Relaxed structures: P-4m2 Si3Ge(110) [diamond structure (100)] on I-4 Cu2ZnSnS4(001)

2 cells of Si3Ge(110) on 2 of Cu2ZnSnS4(001), with [1-1-1] along [110]; the film is strained by −1.4% and −1.8% in the plane and +1.5% along its normal. The learned potential PET-MAD placed the film on the substrate, for up to three pairs of terminations. DFT then relaxed up to 6 Å on each side of the interface, with the rest of the substrate held and the rest of the film rigid, and the same atoms of each slab alone.

The interface (Cu20Ge18H8S40Si54Sn10Zn10), relaxed in r2SCAN+rVV10:
160
Lattice="5.3958 5.3958 0 -5.3958 5.3958 0 0 0 67.2" pbc="T T F"
Sn -2.011 4.812 7.342
Cu -0.123 2.827 8.261
S 1.45 4.235 8.46
S 3.944 6.588 8.461
S -1.204 6.821 8.543
S -4.053 4.078 8.562
Zn 2.673 2.724 9.633
Cu 0.039 0.102 9.733
Zn 2.616 7.963 9.717
Cu -0.026 5.345 9.794
S -1.45 4.073 11.148
S 4.023 4.155 11.078
S -3.949 6.685 11.132
S 1.371 6.588 11.167
Sn 0.007 2.693 12.474
Cu -2.689 5.389 12.516
Cu 2.738 5.356 12.51
Sn -0.009 8.102 12.458
S -3.968 4.091 13.908
S 1.427 4.091 13.908
S -1.427 6.701 13.908
S 3.968 6.701 13.908
Zn 0 0 15.208
Cu -2.698 2.698 15.208
Cu 2.698 2.698 15.208
Zn 0 5.396 15.208
S 1.305 1.427 16.508
S -1.305 3.968 16.508
S 1.305 6.823 16.508
S -1.305 9.364 16.508
Cu 0 2.698 17.9
Sn -2.698 5.396 17.9
Sn 2.698 5.396 17.9
Cu 0 8.094 17.9
S -1.27 1.393 19.293
S 1.27 4.003 19.293
S -1.27 6.789 19.293
S 1.27 9.399 19.293
Cu 0 0 20.593
Zn -2.698 2.698 20.593
Zn 2.698 2.698 20.593
Cu 0 5.396 20.593
S -1.393 4.125 21.892
S 4.003 4.125 21.892
S -4.003 6.666 21.892
S 1.393 6.666 21.892
Sn 0 2.698 23.285
Cu -2.698 5.396 23.285
Cu 2.698 5.396 23.285
Sn 0 8.094 23.285
S -3.968 4.091 24.677
S 1.427 4.091 24.677
S -1.427 6.701 24.677
S 3.968 6.701 24.677
Zn 0 0 25.977
Cu -2.698 2.698 25.977
Cu 2.698 2.698 25.977
Zn 0 5.396 25.977
S 1.305 1.427 27.277
S -1.305 3.968 27.277
S 1.305 6.823 27.277
S -1.305 9.364 27.277
Sn 2.697 5.394 28.647
Cu 0.001 2.699 28.678
Sn -2.7 5.393 28.653
Cu 0.001 8.095 28.674
S -1.285 1.375 30.064
S 1.28 4.026 30.069
S -1.282 6.783 30.065
S 1.275 9.408 30.072
Zn -2.673 2.72 31.349
Zn 2.659 2.661 31.348
Cu 0.001 0.007 31.371
Cu -0.003 5.406 31.368
S 1.238 1.411 32.676
S -1.254 3.997 32.651
S 1.193 6.864 32.678
S -1.203 9.327 32.655
Cu -2.766 5.317 33.812
Si -0.007 2.721 33.914
Sn 2.678 5.367 34.123
Si -0.011 8.108 34.213
Ge -1.502 6.597 35.247
Si -3.951 4.152 35.292
Ge -1.222 1.482 35.496
Si 1.185 3.91 35.513
Si -5.323 5.335 36.776
Si -0.065 5.459 36.77
Si -2.693 8.004 36.761
Si 2.588 8.134 36.768
Ge 4.005 4.048 38.145
Ge -1.389 4.05 38.166
Si -4.055 6.721 38.184
Si 1.333 6.724 38.169
Si 0.002 2.697 39.548
Si -0.002 8.095 39.543
Si -2.752 5.375 39.578
Si 2.642 5.374 39.562
Ge -1.376 6.732 40.938
Ge 4.02 6.732 40.938
Si 1.322 4.037 40.965
Si 1.322 9.433 40.965
Si 0.008 0.009 42.34
Si 2.639 2.669 42.337
Si 0.008 5.405 42.34
Si 2.639 8.065 42.337
Si 1.323 1.339 43.741
Ge -1.376 4.035 43.713
Ge 4.02 4.035 43.713
Si 1.322 6.735 43.741
Si 0.008 2.707 45.115
Si -2.757 5.367 45.113
Si 2.639 5.367 45.113
Si 0.008 8.103 45.115
Si 1.322 4.037 46.516
Ge -1.376 6.732 46.488
Ge 4.02 6.732 46.488
Si 1.322 9.433 46.516
Si 0.008 0.009 47.891
Si 2.639 2.669 47.888
Si 0.008 5.405 47.891
Si 2.639 8.065 47.888
Si 1.323 1.339 49.291
Ge -1.376 4.035 49.264
Ge 4.02 4.035 49.264
Si 1.322 6.735 49.291
Si 0.008 2.707 50.666
Si -2.757 5.367 50.663
Si 2.639 5.367 50.663
Si 0.008 8.103 50.666
Ge -1.376 6.732 52.039
Ge 4.02 6.732 52.039
Si 1.322 4.037 52.067
Si 1.322 9.433 52.067
Si 2.645 2.69 53.444
Si 0.001 5.388 53.436
Si 2.645 8.085 53.444
Si 0.001 10.784 53.436
Si 1.316 1.337 54.816
Ge -1.37 4.045 54.836
Ge 4.025 4.045 54.836
Si 1.316 6.733 54.816
Si 0.001 2.672 56.214
Si -2.75 5.415 56.214
Si 2.646 5.415 56.214
Si 0.001 8.068 56.214
Si 1.358 4.01 57.549
Si 1.358 9.405 57.549
Ge -1.442 6.81 57.605
Ge 3.953 6.81 57.605
H 0.502 4.808 58.455
H 0.502 10.204 58.455
H -0.643 5.957 58.579
H 4.753 5.957 58.579
Si -2.737 2.774 58.986
Si 2.659 2.774 58.986
H -1.867 3.639 59.83
H 3.528 3.639 59.83
H 1.82 1.93 59.88
H 1.82 7.326 59.88

The strained slab of P-4m2 Si3Ge(110) [diamond structure (100)] alone (Ge18H8Si54), relaxed in r2SCAN+rVV10:
80
Lattice="5.3958 5.3958 0 -5.3958 5.3958 0 0 0 40.32" pbc="T T F"
Si -0.596 8.712 7.344
Si 3.23 4.891 8.215
Ge -1.088 1.639 8.494
Si 1.18 3.842 8.61
Ge -1.074 7.083 8.968
Si 0.9 9.11 9.043
Si -0.085 0.122 10.144
Si 0.103 5.338 10.095
Si 2.696 7.98 10.061
Si 2.521 2.69 10.168
Ge -1.424 4.07 11.448
Si 1.376 6.694 11.533
Ge -1.376 9.408 11.521
Si 1.276 1.339 11.607
Si -0.056 2.739 12.912
Si -2.765 5.367 12.922
Si 2.649 5.352 12.944
Si 0.025 8.063 12.902
Si 1.316 4.028 14.325
Ge -1.382 6.724 14.297
Ge 4.014 6.723 14.297
Si 1.316 9.424 14.325
Si 2.633 2.66 15.697
Si -5.394 5.396 15.699
Si 0.002 5.396 15.699
Si 2.633 8.056 15.697
Si 1.316 1.331 17.1
Ge -1.382 4.026 17.072
Ge 4.014 4.026 17.072
Si 1.316 6.726 17.1
Si 0.002 2.698 18.474
Si -2.763 5.358 18.472
Si 2.633 5.358 18.472
Si 0.002 8.094 18.474
Ge -1.382 6.724 19.848
Ge 4.014 6.723 19.848
Si 1.316 4.028 19.875
Si 1.316 9.424 19.875
Si 2.633 2.66 21.247
Si -5.394 5.396 21.25
Si 0.002 5.396 21.25
Si 2.633 8.056 21.247
Ge -1.382 4.026 22.623
Ge 4.014 4.026 22.623
Si 1.316 1.331 22.651
Si 1.316 6.726 22.651
Si 0.002 2.698 24.025
Si -2.763 5.358 24.023
Si 2.633 5.358 24.023
Si 0.002 8.094 24.025
Si 1.316 4.028 25.426
Ge -1.382 6.724 25.398
Ge 4.014 6.723 25.398
Si 1.316 9.424 25.426
Si 2.639 2.681 26.803
Si -0.005 5.379 26.795
Si 2.639 8.076 26.803
Si -0.005 10.775 26.795
Si 1.31 1.328 28.175
Ge -1.377 4.036 28.195
Ge 4.019 4.036 28.195
Si 1.31 6.724 28.175
Si -0.005 2.663 29.573
Si -2.756 5.405 29.573
Si 2.639 5.405 29.573
Si -0.005 8.059 29.573
Si 1.351 4 30.909
Si 1.352 9.396 30.909
Ge -1.448 6.801 30.964
Ge 3.947 6.801 30.964
H 0.495 4.799 31.814
H 0.495 10.195 31.814
H -0.649 5.948 31.938
H 4.747 5.947 31.938
Si -2.743 2.765 32.345
Si 2.653 2.765 32.345
H 1.814 1.921 33.24
H -1.873 3.63 33.189
H 3.522 3.63 33.189
H 1.814 7.317 33.24

The interface (Cu20Ge18H8S40Si54Sn10Zn10), relaxed in r2SCAN+rVV10:
160
Lattice="5.3958 5.3958 0 -5.3958 5.3958 0 0 0 67.2" pbc="T T F"
Cu 2.668 2.717 7.243
Zn 0.033 10.752 7.415
S -1.291 3.991 7.803
S 1.276 6.786 7.798
S 1.306 1.464 8.198
S -1.312 9.31 8.194
Cu -0.228 2.874 9.415
Sn -2.445 5.202 9.39
Sn 2.458 5.595 9.381
Cu 0.237 7.917 9.412
S -1.304 1.371 10.787
S 1.247 4.002 10.784
S -1.238 6.794 10.79
S 1.303 9.428 10.783
Zn -2.701 2.701 12.093
Zn 2.698 2.699 12.064
Cu 0.001 5.392 12.107
Cu 5.391 5.397 12.076
S -1.393 4.125 13.383
S 4.003 4.125 13.383
S -4.003 6.666 13.383
S 1.393 6.666 13.383
Sn 0 2.698 14.776
Cu -2.698 5.396 14.776
Cu 2.698 5.396 14.776
Sn 0 8.094 14.776
S -3.968 4.091 16.168
S 1.427 4.091 16.168
S -1.427 6.701 16.168
S 3.968 6.701 16.168
Zn 0 0 17.468
Cu -2.698 2.698 17.468
Cu 2.698 2.698 17.468
Zn 0 5.396 17.468
S 1.305 1.427 18.768
S -1.305 3.968 18.768
S 1.305 6.823 18.768
S -1.305 9.364 18.768
Cu 0 2.698 20.16
Sn -2.698 5.396 20.16
Sn 2.698 5.396 20.16
Cu 0 8.094 20.16
S -1.27 1.393 21.552
S 1.27 4.003 21.552
S -1.27 6.789 21.552
S 1.27 9.399 21.552
Cu 0 0 22.852
Zn -2.698 2.698 22.852
Zn 2.698 2.698 22.852
Cu 0 5.396 22.852
S -1.393 4.125 24.152
S 4.003 4.125 24.152
S -4.003 6.666 24.152
S 1.393 6.666 24.152
Sn 0 2.698 25.544
Cu -2.698 5.396 25.544
Cu 2.698 5.396 25.544
Sn 0 8.094 25.544
S -3.968 4.091 26.937
S 1.427 4.091 26.937
S -1.427 6.701 26.937
S 3.968 6.701 26.937
Zn 0.006 5.419 28.239
Cu -2.7 8.087 28.198
Cu -2.699 2.699 28.251
Zn -0.009 10.773 28.276
S 1.345 1.44 29.512
S -1.349 4.044 29.537
S -1.344 9.309 29.534
S 1.261 6.875 29.559
Cu -0.01 2.774 30.824
Sn 2.701 5.438 30.901
Sn -2.694 5.466 31.031
Cu -0.089 8.036 31.028
S -0.863 1.054 31.975
S 0.959 4.277 32.315
S 1.235 9.397 32.369
S -1.59 7.071 32.46
Cu -0.446 5.775 33.886
Si -3.109 3.178 34.1
Zn 3.876 6.845 34.078
Si 1.207 4.205 34.497
Ge 0.355 2.174 35.401
Si -2.068 4.871 35.466
Si 3.133 5.094 35.466
Ge 0.515 7.589 35.464
Si -3.474 6.329 36.71
Si -0.988 8.965 36.731
Si -0.877 3.522 36.956
Si 1.841 6.316 36.98
Ge -4.891 4.92 38.103
Si -2.236 7.644 38.228
Ge 0.445 4.947 38.3
Si -2.222 2.24 38.35
Si -3.571 3.621 39.638
Si 1.844 3.599 39.642
Si 4.529 6.235 39.623
Si -0.931 6.297 39.648
Ge 0.472 2.235 41.016
Si -2.225 4.936 41.043
Si 3.17 4.936 41.043
Ge 0.472 7.631 41.016
Si -0.909 3.567 42.415
Si -3.54 6.303 42.418
Si 1.856 6.303 42.418
Si -0.909 8.963 42.415
Si -2.225 2.238 43.819
Ge -4.924 4.933 43.791
Ge 0.472 4.933 43.791
Si -2.225 7.634 43.819
Si -3.54 3.605 45.193
Si 1.856 3.605 45.193
Si -0.909 6.265 45.191
Si 4.487 6.265 45.191
Ge 0.472 2.235 46.566
Si -2.225 4.936 46.594
Si 3.17 4.936 46.594
Ge 0.472 7.631 46.566
Si -0.909 3.567 47.966
Si -3.54 6.303 47.968
Si 1.856 6.303 47.968
Si -0.909 8.963 47.966
Ge -4.924 4.933 49.342
Ge 0.472 4.933 49.342
Si -2.225 2.238 49.37
Si -2.225 7.634 49.37
Si -3.54 3.605 50.744
Si 1.856 3.605 50.744
Si -0.909 6.265 50.742
Si 4.487 6.265 50.742
Ge 0.472 2.235 52.117
Si -2.225 4.936 52.145
Si 3.17 4.936 52.145
Ge 0.472 7.631 52.117
Si -0.903 3.588 53.522
Si -3.547 6.286 53.514
Si 1.849 6.286 53.514
Si -0.903 8.984 53.522
Si -2.232 2.235 54.894
Ge -4.918 4.943 54.914
Ge 0.477 4.943 54.914
Si -2.232 7.631 54.894
Si -0.902 0.917 56.292
Si -3.547 3.57 56.292
Si 1.849 3.57 56.292
Si -0.902 6.313 56.292
Si -2.19 4.908 57.627
Si 3.206 4.908 57.627
Ge 0.405 2.312 57.683
Ge 0.405 7.708 57.683
H -3.046 5.706 58.533
H 2.349 5.706 58.533
H 1.205 1.459 58.657
H 1.205 6.855 58.657
Si -0.889 3.672 59.064
Si -0.889 9.068 59.064
H -0.02 4.537 59.907
H -0.02 9.933 59.907
H -1.728 2.828 59.958
H -1.728 8.224 59.958
